Relaxed point defects in ZnP2 (P43212)

Each is one defect in a periodic cell, named by the atoms that it adds and removes. Nearby atoms may have rearranged, and its site needn't be the most stable one. Unless it was free, the lattice is the bulk crystal's, which may come from another functional.

One interstitial B atom (BP64Zn32, charge +3), loosely relaxed in r2SCAN:
97
Lattice="10.1184 0 0 0 10.1184 0 0 0 18.4323" pbc="T T T"
Zn 3.251 0.854 0.945
Zn 8.339 5.784 0.949
B 8.712 1.158 0.984
P 6.678 4.086 1.028
Zn 3.297 5.881 1.01
P 1.579 9.278 1.047
P 6.439 9.015 1.115
P 1.61 4.206 1.17
P 9.978 0.121 2.162
P 7.673 2.441 2.154
P 2.519 2.614 2.329
P 5.098 4.968 2.326
P 7.548 7.611 2.285
P 2.443 7.724 2.3
P 4.978 10.112 2.327
P 10.069 5.043 2.371
P 9.169 3.434 3.503
P 4.093 8.543 3.539
P 9.08 8.683 3.457
P 4.173 3.442 3.551
Zn 5.855 1.723 3.693
Zn 0.779 1.821 3.722
Zn 5.777 6.797 3.712
Zn 0.678 6.937 3.699
Zn 3.343 4.397 5.557
Zn 8.366 4.359 5.554
Zn 3.352 9.44 5.597
Zn 8.389 9.465 5.59
P 1.641 0.983 5.711
P 6.71 1.02 5.738
P 1.629 6.099 5.685
P 6.698 6.068 5.719
P 0.07 0.106 6.916
P 5.133 0.12 6.921
P 2.503 2.635 6.912
P 0.064 5.168 6.87
P 5.124 5.179 6.914
P 2.508 7.689 6.947
P 7.569 7.695 6.93
P 7.558 2.645 6.96
P 0.94 3.554 8.105
P 5.986 3.558 8.145
P 0.939 8.601 8.137
P 6.008 8.609 8.134
Zn 4.29 1.867 8.3
Zn 9.365 1.862 8.294
Zn 4.307 6.918 8.304
Zn 9.359 6.909 8.285
Zn 1.836 4.299 10.159
Zn 6.899 4.321 10.17
Zn 1.85 9.366 10.161
Zn 6.913 9.373 10.164
P 3.533 0.95 10.334
P 8.6 0.955 10.323
P 3.542 5.995 10.328
P 8.59 6.016 10.325
P 0.098 0.076 11.547
P 2.613 2.507 11.532
P 7.679 2.517 11.516
P 0.083 5.132 11.55
P 2.62 7.564 11.506
P 7.682 7.581 11.534
P 5.164 0.077 11.552
P 5.161 5.137 11.57
P 0.996 6.702 12.729
P 0.974 1.644 12.755
P 6.068 1.647 12.752
P 6.061 6.714 12.764
Zn 4.374 3.328 12.882
Zn 9.408 3.345 12.896
Zn 4.36 8.401 12.871
Zn 9.448 8.408 12.884
Zn 1.762 5.76 14.704
Zn 1.776 0.742 14.756
Zn 6.816 0.742 14.778
Zn 6.78 5.758 14.779
P 3.441 4.073 14.906
P 3.421 9.14 14.91
P 8.518 4.062 14.989
P 8.549 9.197 14.962
P 4.986 4.975 16.122
P 10.105 4.993 16.112
P 2.549 7.503 16.113
P 4.992 10.053 16.103
P 2.583 2.463 16.162
P 7.687 7.574 16.225
P 7.63 2.463 16.256
P 10.06 10.063 16.285
P 4.075 6.567 17.339
P 4.143 1.55 17.353
P 9.246 6.576 17.379
Zn 5.673 8.256 17.447
P 9.242 1.688 17.541
Zn 5.787 3.244 17.494
Zn 0.927 3.382 17.545
Zn 0.845 8.228 17.543
Zn 8.275 9.363 18.087

One interstitial B atom (BP64Zn32, charge +1), loosely relaxed in r2SCAN:
97
Lattice="10.1184 0 0 0 10.1184 0 0 0 18.4323" pbc="T T T"
Zn 3.062 5.878 0.834
Zn 8.307 0.716 0.856
Zn 3.18 0.761 0.871
Zn 8.265 5.838 0.89
P 6.614 4.099 1.022
P 1.414 4.157 0.954
P 1.505 9.177 1.053
P 6.578 9.175 1.052
P 7.573 2.547 2.177
P 2.332 2.602 2.162
P 4.981 4.928 2.319
P 9.998 5.022 2.278
P 2.435 7.642 2.267
P 7.484 7.618 2.262
P 10.017 10.047 2.296
P 4.948 10.07 2.262
B 3.787 3.474 2.878
P 9.116 3.446 3.472
P 4.047 8.521 3.488
P 9.117 8.481 3.495
Zn 6.014 1.52 3.606
Zn 0.675 1.739 3.647
Zn 0.698 6.791 3.637
Zn 5.753 6.889 3.702
P 5.043 3.654 4.162
Zn 8.352 4.368 5.516
Zn 3.319 9.417 5.534
Zn 8.423 9.372 5.553
P 6.745 0.934 5.726
P 1.632 0.992 5.658
Zn 3.346 4.445 5.708
P 1.626 6.065 5.668
P 6.655 6.066 5.733
P 0.075 0.092 6.875
P 5.123 0.088 6.869
P 2.495 2.606 6.901
P 7.556 2.618 6.911
P 0.056 5.148 6.856
P 2.499 7.677 6.92
P 7.545 7.675 6.941
P 5.138 5.218 7.043
P 0.928 3.529 8.091
P 5.999 3.505 8.137
P 0.93 8.584 8.108
P 5.988 8.613 8.126
Zn 4.285 1.824 8.264
Zn 9.352 1.832 8.264
Zn 9.352 6.883 8.269
Zn 4.284 6.969 8.345
Zn 1.838 4.277 10.128
Zn 1.841 9.323 10.143
Zn 6.906 9.346 10.15
Zn 6.909 4.261 10.159
P 3.529 0.9 10.28
P 8.593 0.913 10.285
P 3.517 5.979 10.304
P 8.592 5.959 10.285
P 0.093 0.04 11.509
P 5.147 0.038 11.517
P 2.615 2.47 11.464
P 7.677 2.465 11.491
P 0.095 5.096 11.515
P 5.148 5.102 11.511
P 2.605 7.534 11.499
P 7.674 7.529 11.468
P 1 1.602 12.703
P 6.044 1.604 12.711
P 0.982 6.667 12.718
P 6.052 6.668 12.702
Zn 4.357 3.302 12.844
Zn 9.413 8.36 12.843
Zn 9.428 3.295 12.853
Zn 4.362 8.359 12.862
Zn 1.75 0.673 14.721
Zn 6.788 0.675 14.727
Zn 1.741 5.748 14.734
Zn 6.79 5.744 14.723
P 3.429 4.052 14.872
P 8.476 4.052 14.861
P 3.441 9.098 14.896
P 8.484 9.105 14.865
P 10.039 4.963 16.044
P 10.06 10.001 16.049
P 2.561 2.431 16.102
P 7.623 2.422 16.094
P 4.999 4.944 16.069
P 2.575 7.48 16.134
P 7.62 7.489 16.103
P 4.996 10.014 16.088
P 4.122 1.525 17.303
P 9.191 1.499 17.274
P 4.161 6.565 17.314
P 9.182 6.573 17.295
Zn 0.722 3.208 17.385
Zn 5.827 3.196 17.427
Zn 0.756 8.265 17.444
Zn 5.839 8.271 17.451

One interstitial B atom (BP64Zn32, charge -1), loosely relaxed in r2SCAN:
97
Lattice="10.1184 0 0 0 10.1184 0 0 0 18.4323" pbc="T T T"
Zn 3.111 0.619 0.68
Zn 8.31 0.698 0.88
Zn 8.278 5.845 0.94
P 1.508 4.267 0.96
Zn 3.294 5.827 0.982
P 6.621 4.146 1.107
P 1.498 9.072 1.102
P 6.571 9.28 1.105
P 1.868 2.303 1.771
P 7.633 2.568 2.223
P 7.486 7.661 2.212
P 10.04 5.046 2.288
P 2.47 7.608 2.333
P 10.013 10.01 2.33
P 5.016 5.021 2.359
P 4.524 0.411 2.605
B 3.347 2.015 2.868
P 9.164 3.469 3.498
P 9.102 8.434 3.496
Zn 5.756 6.924 3.617
P 4.014 8.621 3.553
Zn 0.617 1.686 3.689
P 4.369 3.411 3.682
Zn 0.706 6.787 3.681
Zn 6.077 1.806 3.759
Zn 8.367 4.378 5.519
Zn 8.429 9.355 5.543
Zn 3.35 4.346 5.557
Zn 3.3 9.4 5.598
P 1.631 0.986 5.7
P 1.637 6.036 5.709
P 6.661 6.078 5.671
P 6.773 0.935 5.758
P 0.066 0.078 6.908
P 5.143 0.084 6.901
P 2.505 2.606 6.932
P 7.585 2.617 6.939
P 0.065 5.133 6.893
P 5.13 5.163 6.908
P 7.553 7.65 6.939
P 2.491 7.652 6.965
P 0.942 3.516 8.129
P 6.011 3.53 8.12
P 0.924 8.575 8.144
P 5.998 8.578 8.136
Zn 4.315 1.836 8.272
Zn 9.368 1.834 8.281
Zn 4.308 6.895 8.284
Zn 9.351 6.878 8.272
Zn 6.918 4.279 10.148
Zn 1.855 4.274 10.152
Zn 1.858 9.34 10.151
Zn 6.915 9.325 10.157
P 3.55 0.921 10.302
P 8.605 0.905 10.295
P 3.547 5.969 10.296
P 8.608 5.974 10.307
P 0.11 0.043 11.529
P 5.167 0.044 11.534
P 2.637 2.48 11.505
P 7.694 2.472 11.482
P 0.115 5.11 11.535
P 5.168 5.103 11.525
P 2.637 7.537 11.485
P 7.695 7.533 11.508
P 1.003 1.613 12.724
P 6.073 1.615 12.721
P 1.02 6.68 12.724
P 6.056 6.673 12.722
Zn 4.387 3.316 12.886
Zn 9.429 3.307 12.867
Zn 4.366 8.367 12.882
Zn 9.443 8.37 12.889
Zn 6.835 0.703 14.745
Zn 1.785 5.774 14.749
Zn 6.797 5.766 14.75
Zn 1.757 0.696 14.75
P 3.478 4.084 14.906
P 8.474 4.066 14.864
P 3.45 9.117 14.904
P 8.529 9.133 14.905
P 10.046 4.998 16.007
P 7.652 2.443 16.138
P 2.588 2.461 16.106
P 5.034 4.977 16.129
P 7.629 7.512 16.113
P 5.04 10.017 16.063
P 10.097 10.026 16.111
P 2.603 7.496 16.162
P 4.165 1.523 17.276
P 9.242 1.558 17.32
P 9.176 6.564 17.298
Zn 0.766 3.309 17.4
P 4.181 6.609 17.362
Zn 5.865 3.226 17.519
Zn 0.757 8.233 17.48
Zn 5.905 8.34 17.536

One interstitial B atom (BP64Zn32, atomic moments summing to 0.5 μB), loosely relaxed in r2SCAN:
97
Lattice="10.1184 0 0 0 10.1184 0 0 0 18.4323" pbc="T T T"
Zn 3.147 5.891 0.79
Zn 3.206 0.817 0.921
Zn 8.294 0.753 0.88
P 1.441 4.198 0.94
Zn 8.248 5.84 0.894
P 6.554 4.139 1.034
P 6.587 9.169 1.049
P 1.519 9.22 1.054
P 4.877 5.054 2.147
P 7.542 2.583 2.204
P 2.398 2.695 2.176
P 2.44 7.65 2.229
P 10.003 5.032 2.262
P 7.489 7.62 2.275
P 4.969 10.053 2.276
P 10.027 10.08 2.309
B 3.892 3.575 2.896
P 9.123 3.459 3.465
P 4.056 8.491 3.476
P 9.14 8.483 3.485
Zn 6.089 1.447 3.647
Zn 0.73 1.788 3.628
Zn 5.703 6.742 3.619
Zn 0.722 6.791 3.615
P 4.675 3.131 4.49
Zn 8.347 4.368 5.505
Zn 3.337 9.431 5.513
Zn 8.479 9.317 5.575
P 6.842 0.859 5.744
P 1.652 1.023 5.677
P 6.625 6.028 5.698
P 1.627 6.065 5.679
Zn 3.307 4.44 5.856
P 5.161 0.079 6.841
P 0.098 0.095 6.879
P 7.574 2.6 6.891
P 0.046 5.15 6.857
P 7.541 7.625 6.914
P 2.51 7.685 6.92
P 2.46 2.599 7.01
P 5.152 5.209 7.061
P 0.872 3.533 8.133
P 6.018 3.479 8.125
P 0.938 8.583 8.11
P 6.005 8.603 8.103
Zn 4.315 1.802 8.259
Zn 9.337 1.824 8.262
Zn 9.35 6.881 8.259
Zn 4.306 6.972 8.343
Zn 6.912 4.25 10.145
Zn 1.832 4.282 10.128
Zn 1.843 9.322 10.14
Zn 6.913 9.34 10.124
P 3.535 0.893 10.276
P 8.594 0.905 10.285
P 3.519 5.979 10.301
P 8.592 5.957 10.281
P 0.097 0.042 11.514
P 5.16 0.035 11.503
P 2.622 2.47 11.455
P 7.681 2.459 11.489
P 0.094 5.101 11.517
P 5.15 5.097 11.509
P 2.607 7.533 11.497
P 7.676 7.53 11.46
P 1.002 1.614 12.695
P 6.045 1.601 12.707
P 0.975 6.675 12.711
P 6.053 6.668 12.693
Zn 4.354 3.3 12.847
Zn 9.424 3.301 12.848
Zn 4.367 8.367 12.847
Zn 9.407 8.367 12.847
Zn 1.74 0.699 14.725
Zn 6.788 0.68 14.73
Zn 1.727 5.747 14.722
Zn 6.787 5.748 14.72
P 3.421 4.056 14.867
P 8.473 4.059 14.853
P 3.434 9.14 14.855
P 8.482 9.111 14.869
P 10.034 4.966 16.038
P 2.557 2.441 16.109
P 7.615 2.435 16.089
P 4.987 4.968 16.051
P 2.553 7.519 16.066
P 7.619 7.492 16.104
P 4.99 10.026 16.074
P 10.055 10.016 16.051
P 4.117 6.613 17.245
P 4.125 1.533 17.304
P 9.182 1.514 17.274
P 9.185 6.582 17.296
Zn 0.718 3.222 17.404
Zn 5.822 3.223 17.436
Zn 5.824 8.277 17.448
Zn 0.77 8.285 17.456

One interstitial B atom (BP64Zn32, charge +2, atomic moments summing to 0.6 μB), relaxed in r2SCAN:
97
Lattice="10.1184 0 0 0 10.1184 0 0 0 18.4323" pbc="T T T"
Zn 3.254 0.826 0.943
B 8.729 1.125 0.884
Zn 8.347 5.791 0.947
P 6.695 4.084 1.03
Zn 3.308 5.885 1.002
P 1.571 9.266 1.039
P 1.623 4.198 1.172
P 6.118 8.692 1.221
P 9.982 0.13 2.125
P 7.697 2.409 2.103
P 2.522 2.594 2.323
P 5.098 4.951 2.324
P 2.401 7.698 2.302
P 10.071 5.024 2.365
P 7.523 7.535 2.352
P 4.913 10.027 2.385
P 9.061 8.69 3.416
P 4.188 3.407 3.539
P 9.166 3.408 3.484
Zn 5.898 1.68 3.628
P 3.997 8.493 3.618
Zn 0.765 1.779 3.692
Zn 0.637 6.923 3.69
Zn 5.722 6.763 3.762
Zn 8.37 4.341 5.54
Zn 3.348 4.38 5.544
Zn 3.308 9.43 5.64
Zn 8.385 9.455 5.558
P 1.623 0.984 5.712
P 6.705 1.011 5.721
P 6.686 6.042 5.742
P 1.625 6.099 5.682
P 0.054 0.098 6.915
P 5.131 0.113 6.91
P 2.496 2.629 6.914
P 0.061 5.161 6.865
P 5.115 5.16 6.936
P 7.564 7.689 6.919
P 7.555 2.632 6.954
P 2.489 7.677 6.978
P 0.942 3.558 8.11
P 6.013 8.611 8.132
P 5.991 3.54 8.155
P 0.916 8.597 8.153
Zn 4.292 1.856 8.289
Zn 9.366 1.862 8.291
Zn 4.312 6.919 8.309
Zn 9.345 6.9 8.276
Zn 1.853 4.313 10.153
Zn 6.918 4.318 10.172
Zn 1.853 9.372 10.165
Zn 6.929 9.379 10.162
P 3.546 0.949 10.326
P 8.616 0.963 10.328
P 3.557 6.006 10.334
P 8.601 6.019 10.324
P 5.183 0.087 11.548
P 2.632 2.518 11.512
P 7.698 2.523 11.525
P 0.101 5.142 11.544
P 2.634 7.576 11.507
P 7.702 7.59 11.53
P 0.114 0.091 11.559
P 5.185 5.15 11.566
P 1.007 6.713 12.726
P 1.006 1.663 12.752
P 6.085 1.652 12.758
P 6.083 6.726 12.764
Zn 4.393 3.336 12.865
Zn 9.432 3.361 12.907
Zn 4.382 8.412 12.87
Zn 9.455 8.423 12.906
Zn 1.78 5.773 14.701
Zn 1.767 0.766 14.773
Zn 6.859 0.763 14.795
Zn 6.824 5.808 14.799
P 3.476 4.086 14.885
P 3.443 9.169 14.892
P 8.547 4.1 14.991
P 8.583 9.225 14.985
P 2.618 2.493 16.149
P 0.007 5.045 16.124
P 5.022 4.977 16.104
P 2.571 7.523 16.088
P 5.01 10.083 16.091
P 0.01 10.113 16.233
P 7.7 2.481 16.257
P 7.716 7.63 16.258
P 4.079 6.556 17.306
P 4.165 1.567 17.356
P 9.275 6.631 17.4
Zn 5.672 8.239 17.369
P 9.363 1.709 17.5
Zn 5.834 3.245 17.485
Zn 0.951 3.406 17.524
Zn 0.854 8.293 17.49
Zn 7.782 9.609 18.348
